Relaxed surfaces of CuAu7 (I4/mmm)

Miller indices refer to the conventional cell with roughly a = 4.1 Å, c = 16.2 Å. A slab's termination, or an adsorbate's site, needn't be the most stable one. Unless it was free, the lattice is the bulk crystal's, which may come from another functional.

A (114) slab (28 Au and 4 Cu atoms), relaxed in r2SCAN:
32
Lattice="5.7245 0 0 2.8622 10.028 0 0 0 21.3652" pbc="T T F"
Au 2.855 0.003 7.142
Au 1.407 2.481 7.11
Au 4.303 2.48 7.109
Au 5.718 5.036 7.102
Au 2.856 5.068 7.137
Au 4.298 7.618 7.174
Au 7.138 7.619 7.173
Cu 5.717 0.025 7.34
Au 1.432 0.825 9.485
Au 4.281 0.824 9.486
Au 2.859 3.387 9.509
Au 5.721 3.413 9.513
Au 2.857 8.391 9.523
Cu 5.721 8.401 9.5
Au 4.287 5.964 9.557
Au 7.155 5.963 9.553
Au 5.729 6.763 11.842
Au 4.3 9.191 11.808
Au 7.157 9.191 11.812
Au 2.866 1.739 11.856
Au 5.728 1.714 11.852
Au 1.444 4.303 11.88
Au 4.292 4.302 11.88
Cu 2.865 6.753 11.865
Cu 5.732 5.101 14.025
Au 2.869 0.059 14.228
Au 2.87 5.123 14.224
Au 4.288 7.536 14.191
Au 7.173 7.535 14.192
Au 5.731 0.09 14.263
Au 1.422 2.646 14.256
Au 4.318 2.645 14.255

A (114) slab with H added as an adsorbate (56 Au, 8 Cu and 1 H atoms), relaxed in r2SCAN with the first 32 atoms held:
65
Lattice="2.8622 10.028 0 -11.449 0 0 0 0 21.3652" pbc="T T F"
Au -8.594 0.003 5.892
Au -2.87 0.003 5.892
Au -10.042 2.481 5.86
Au -7.146 2.48 5.859
Au -4.318 2.481 5.86
Au -1.422 2.48 5.859
Au -5.731 5.036 5.852
Au -0.007 5.036 5.852
Au -8.593 5.068 5.887
Au -2.869 5.068 5.887
Au -7.151 7.618 5.924
Au -4.311 7.619 5.923
Au -1.426 7.618 5.924
Au 1.413 7.619 5.923
Cu -5.732 0.025 6.09
Cu -0.008 0.025 6.09
Au -10.017 0.825 8.235
Au -7.168 0.824 8.236
Au -4.292 0.825 8.235
Au -1.444 0.824 8.236
Au -8.59 3.387 8.259
Au -5.728 3.413 8.263
Au -2.866 3.387 8.259
Au -0.003 3.413 8.263
Au -7.162 5.964 8.307
Au -4.294 5.963 8.303
Au -1.437 5.964 8.307
Au 1.43 5.963 8.303
Au -8.592 8.391 8.273
Cu -5.728 8.401 8.25
Au -2.867 8.391 8.273
Cu -0.003 8.401 8.25
Au -8.578 1.739 10.624
Au -5.738 1.713 10.605
Au -2.895 1.75 10.624
Au -0.014 1.697 10.589
Au -10.028 4.284 10.622
Au -7.177 4.288 10.635
Au -4.301 4.292 10.636
Au -1.448 4.288 10.624
Cu -8.597 6.746 10.61
Au -5.737 6.733 10.616
Cu -2.879 6.75 10.612
Au -0.009 6.753 10.6
Au -7.161 9.175 10.554
Au -4.312 9.174 10.556
Au -1.437 9.185 10.559
Au 1.415 9.184 10.553
Cu -5.743 5.083 12.823
Cu -0.017 5.076 12.775
Au -7.187 7.533 12.95
Au -5.744 0.04 12.997
Au -8.602 0.054 12.978
Au -2.878 0.074 12.981
Au -0.014 0.073 13.018
Au -10.062 2.624 13.002
Au -1.417 2.627 13.007
Au -8.654 5.145 12.953
Au -2.828 5.131 12.962
Au -4.302 7.511 12.955
Au -1.447 7.541 12.951
Au 1.419 7.565 12.953
Au -7.217 2.61 13.087
Au -4.273 2.614 13.09
H -5.753 3.529 13.755

A (114) slab with H added as an adsorbate (56 Au, 8 Cu and 1 H atoms), relaxed in r2SCAN with the first 32 atoms held:
65
Lattice="2.8622 10.028 0 -11.449 0 0 0 0 21.3652" pbc="T T F"
Au -8.594 0.003 5.892
Au -2.87 0.003 5.892
Au -10.042 2.481 5.86
Au -7.146 2.48 5.859
Au -4.318 2.481 5.86
Au -1.422 2.48 5.859
Au -5.731 5.036 5.852
Au -0.007 5.036 5.852
Au -8.593 5.068 5.887
Au -2.869 5.068 5.887
Au -7.151 7.618 5.924
Au -4.311 7.619 5.923
Au -1.426 7.618 5.924
Au 1.413 7.619 5.923
Cu -5.732 0.025 6.09
Cu -0.008 0.025 6.09
Au -10.017 0.825 8.235
Au -7.168 0.824 8.236
Au -4.292 0.825 8.235
Au -1.444 0.824 8.236
Au -8.59 3.387 8.259
Au -5.728 3.413 8.263
Au -2.866 3.387 8.259
Au -0.003 3.413 8.263
Au -7.162 5.964 8.307
Au -4.294 5.963 8.303
Au -1.437 5.964 8.307
Au 1.43 5.963 8.303
Au -8.592 8.391 8.273
Cu -5.728 8.401 8.25
Au -2.867 8.391 8.273
Cu -0.003 8.401 8.25
Au -1.424 9.182 10.549
Au -8.588 1.731 10.594
Au -5.717 1.709 10.593
Au -2.852 1.747 10.625
Au -0.01 1.713 10.618
Au -7.164 4.288 10.623
Au -1.444 4.281 10.61
Cu -8.598 6.737 10.614
Cu -2.862 6.733 10.62
Au -0.018 6.733 10.615
Au -5.742 6.754 10.589
Au -7.158 9.18 10.558
Au -4.298 9.181 10.555
Au 1.421 9.167 10.556
Au -10.03 4.291 10.656
Au -4.269 4.314 10.657
Cu -5.715 5.087 12.774
Cu -0.02 5.06 12.826
Au -7.179 7.519 12.947
Au -4.29 7.502 12.924
Au 1.433 7.494 12.942
Au -8.579 0.015 12.975
Au -5.726 0.078 13.014
Au -2.844 0.062 12.976
Au 0.004 0.053 13.012
Au -9.973 2.576 13.009
Au -7.124 2.63 13.006
Au -4.324 2.621 13.006
Au -8.57 5.1 12.978
Au -2.848 5.133 13.04
Au -1.448 7.588 12.952
Au -1.384 2.574 13.113
H -1.325 4.271 13.802

A (114) slab with H added as an adsorbate (56 Au, 8 Cu and 1 H atoms), relaxed in r2SCAN with the first 32 atoms held:
65
Lattice="2.8622 10.028 0 -11.449 0 0 0 0 21.3652" pbc="T T F"
Au -8.594 0.003 5.892
Au -2.87 0.003 5.892
Au -10.042 2.481 5.86
Au -7.146 2.48 5.859
Au -4.318 2.481 5.86
Au -1.422 2.48 5.859
Au -5.731 5.036 5.852
Au -0.007 5.036 5.852
Au -8.593 5.068 5.887
Au -2.869 5.068 5.887
Au -7.151 7.618 5.924
Au -4.311 7.619 5.923
Au -1.426 7.618 5.924
Au 1.413 7.619 5.923
Cu -5.732 0.025 6.09
Cu -0.008 0.025 6.09
Au -10.017 0.825 8.235
Au -7.168 0.824 8.236
Au -4.292 0.825 8.235
Au -1.444 0.824 8.236
Au -8.59 3.387 8.259
Au -5.728 3.413 8.263
Au -2.866 3.387 8.259
Au -0.003 3.413 8.263
Au -7.162 5.964 8.307
Au -4.294 5.963 8.303
Au -1.437 5.964 8.307
Au 1.43 5.963 8.303
Au -8.592 8.391 8.273
Cu -5.728 8.401 8.25
Au -2.867 8.391 8.273
Cu -0.003 8.401 8.25
Au 1.405 9.173 10.544
Au -5.752 1.712 10.589
Au -2.886 1.721 10.593
Au -0.015 1.713 10.614
Au -8.623 1.75 10.623
Au -10.025 4.282 10.608
Au -4.304 4.287 10.62
Cu -8.609 6.733 10.617
Cu -2.874 6.729 10.611
Au -0.002 6.726 10.617
Au -5.719 6.758 10.585
Au -7.173 9.176 10.554
Au -4.313 9.187 10.554
Au -1.444 9.164 10.556
Au -7.2 4.316 10.655
Au -1.441 4.283 10.653
Cu -5.76 5.09 12.771
Cu -0.006 5.051 12.828
Au -7.18 7.493 12.92
Au -4.3 7.532 12.942
Au -1.465 7.499 12.935
Au 1.433 7.567 12.947
Au -8.626 0.046 12.961
Au -2.906 0.028 12.974
Au -5.757 0.062 13.004
Au -0.027 0.063 13.011
Au -7.154 2.606 12.998
Au -4.353 2.632 12.999
Au -1.507 2.579 13.004
Au -8.612 5.118 13.036
Au -2.902 5.106 12.971
Au -10.1 2.571 13.114
H -10.159 4.27 13.793

A (114) slab with H added as an adsorbate (56 Au, 8 Cu and 1 H atoms), relaxed in r2SCAN with the first 32 atoms held:
65
Lattice="2.8622 10.028 0 -11.449 0 0 0 0 21.3652" pbc="T T F"
Au -8.594 0.003 5.892
Au -2.87 0.003 5.892
Au -10.042 2.481 5.86
Au -7.146 2.48 5.859
Au -4.318 2.481 5.86
Au -1.422 2.48 5.859
Au -5.731 5.036 5.852
Au -0.007 5.036 5.852
Au -8.593 5.068 5.887
Au -2.869 5.068 5.887
Au -7.151 7.618 5.924
Au -4.311 7.619 5.923
Au -1.426 7.618 5.924
Au 1.413 7.619 5.923
Cu -5.732 0.025 6.09
Cu -0.008 0.025 6.09
Au -10.017 0.825 8.235
Au -7.168 0.824 8.236
Au -4.292 0.825 8.235
Au -1.444 0.824 8.236
Au -8.59 3.387 8.259
Au -5.728 3.413 8.263
Au -2.866 3.387 8.259
Au -0.003 3.413 8.263
Au -7.162 5.964 8.307
Au -4.294 5.963 8.303
Au -1.437 5.964 8.307
Au 1.43 5.963 8.303
Au -8.592 8.391 8.273
Cu -5.728 8.401 8.25
Au -2.867 8.391 8.273
Cu -0.003 8.401 8.25
Au -8.598 1.739 10.604
Au -5.739 1.717 10.595
Au -2.871 1.722 10.6
Au -0.004 1.716 10.594
Au -4.303 4.283 10.619
Au -1.435 4.28 10.618
Cu -8.595 6.729 10.598
Cu -2.871 6.734 10.605
Au -0.009 6.746 10.594
Au -5.727 6.75 10.592
Au -7.162 9.177 10.559
Au -4.303 9.182 10.555
Au -1.439 9.177 10.557
Au 1.42 9.177 10.556
Au -9.987 4.326 10.685
Au -7.197 4.323 10.685
Cu -5.68 5.079 12.778
Cu -0.06 5.073 12.782
Au -7.173 7.508 12.922
Au -4.283 7.508 12.939
Au -1.452 7.512 12.941
Au 1.432 7.516 12.92
Au -8.593 0.01 12.979
Au -5.722 0.048 13.01
Au -2.874 0.04 12.974
Au -0.017 0.049 13.007
Au -10.053 2.56 13.014
Au -7.143 2.553 13.012
Au -4.318 2.619 13
Au -1.425 2.615 13.003
Au -2.864 5.093 12.972
Au -8.594 5.045 13.088
H -8.585 5.28 14.66

A (114) slab with O added as an adsorbate (56 Au, 8 Cu and 1 O atoms), relaxed in r2SCAN with the first 32 atoms held:
65
Lattice="2.8622 10.028 0 -11.449 0 0 0 0 21.3652" pbc="T T F"
Au -8.594 0.003 5.892
Au -2.87 0.003 5.892
Au -10.042 2.481 5.86
Au -7.146 2.48 5.859
Au -4.318 2.481 5.86
Au -1.422 2.48 5.859
Au -5.731 5.036 5.852
Au -0.007 5.036 5.852
Au -8.593 5.068 5.887
Au -2.869 5.068 5.887
Au -7.151 7.618 5.924
Au -4.311 7.619 5.923
Au -1.426 7.618 5.924
Au 1.413 7.619 5.923
Cu -5.732 0.025 6.09
Cu -0.008 0.025 6.09
Au -10.017 0.825 8.235
Au -7.168 0.824 8.236
Au -4.292 0.825 8.235
Au -1.444 0.824 8.236
Au -8.59 3.387 8.259
Au -5.728 3.413 8.263
Au -2.866 3.387 8.259
Au -0.003 3.413 8.263
Au -7.162 5.964 8.307
Au -4.294 5.963 8.303
Au -1.437 5.964 8.307
Au 1.43 5.963 8.303
Au -8.592 8.391 8.273
Cu -5.728 8.401 8.25
Au -2.867 8.391 8.273
Cu -0.003 8.401 8.25
Au -7.157 9.188 10.546
Au -4.304 9.174 10.546
Au -1.438 9.174 10.542
Au 1.414 9.192 10.541
Au -5.74 1.684 10.582
Au -2.859 1.743 10.624
Au -0.013 1.741 10.632
Au -8.615 1.754 10.621
Au -7.168 4.281 10.609
Au -4.299 4.273 10.608
Cu -8.603 6.745 10.606
Cu -2.869 6.731 10.611
Au -0.006 6.738 10.612
Au -5.73 6.751 10.598
Au -10.03 4.291 10.673
Au -1.442 4.29 10.682
Cu -5.741 5.074 12.778
Au -8.497 5.157 12.93
Au -2.989 5.159 12.93
Cu 0.011 5.273 12.86
Au -7.151 7.566 12.948
Au -1.482 7.553 12.936
Au 1.454 7.556 12.933
Au -2.902 0.028 12.971
Au -0.011 0.042 12.963
Au -8.571 0.057 12.965
Au -5.736 0.071 13.03
Au -7.112 2.628 13.009
Au -4.378 2.622 13.007
Au -4.311 7.582 12.961
Au -9.889 2.527 13.101
Au -1.608 2.516 13.096
O -0.031 3.723 13.885

A (114) slab with O added as an adsorbate (56 Au, 8 Cu and 1 O atoms), relaxed in r2SCAN with the first 32 atoms held:
65
Lattice="2.8622 10.028 0 -11.449 0 0 0 0 21.3652" pbc="T T F"
Au -8.594 0.003 5.892
Au -2.87 0.003 5.892
Au -10.042 2.481 5.86
Au -7.146 2.48 5.859
Au -4.318 2.481 5.86
Au -1.422 2.48 5.859
Au -5.731 5.036 5.852
Au -0.007 5.036 5.852
Au -8.593 5.068 5.887
Au -2.869 5.068 5.887
Au -7.151 7.618 5.924
Au -4.311 7.619 5.923
Au -1.426 7.618 5.924
Au 1.413 7.619 5.923
Cu -5.732 0.025 6.09
Cu -0.008 0.025 6.09
Au -10.017 0.825 8.235
Au -7.168 0.824 8.236
Au -4.292 0.825 8.235
Au -1.444 0.824 8.236
Au -8.59 3.387 8.259
Au -5.728 3.413 8.263
Au -2.866 3.387 8.259
Au -0.003 3.413 8.263
Au -7.162 5.964 8.307
Au -4.294 5.963 8.303
Au -1.437 5.964 8.307
Au 1.43 5.963 8.303
Au -8.592 8.391 8.273
Cu -5.728 8.401 8.25
Au -2.867 8.391 8.273
Cu -0.003 8.401 8.25
Au -4.3 9.191 10.548
Au -1.43 9.183 10.536
Au 1.414 9.163 10.535
Au -8.588 1.738 10.588
Au -5.715 1.713 10.591
Au -0.022 1.731 10.633
Au -2.846 1.756 10.632
Au -7.158 4.288 10.618
Cu -8.594 6.735 10.606
Cu -2.874 6.72 10.633
Au -0.033 6.724 10.619
Au -5.741 6.76 10.579
Au -7.157 9.193 10.553
Au -10.032 4.29 10.654
Au -4.267 4.31 10.656
Au -1.449 4.283 10.674
Cu -5.714 5.111 12.782
Cu 0.157 5.135 12.903
Au -7.176 7.513 12.938
Au 1.448 7.484 12.921
Au -4.343 7.572 12.937
Au -1.504 7.597 12.913
Au -8.586 0.038 12.983
Au -5.747 0.09 13.022
Au -9.963 2.542 12.984
Au -7.117 2.64 13.015
Au -4.339 2.598 13.01
Au -8.535 5.089 12.97
Au -8.571 10.016 13
Au 0.002 10.006 12.96
Au -3.022 5.181 13.09
Au -1.476 2.346 13.233
O -1.185 4.336 13.902
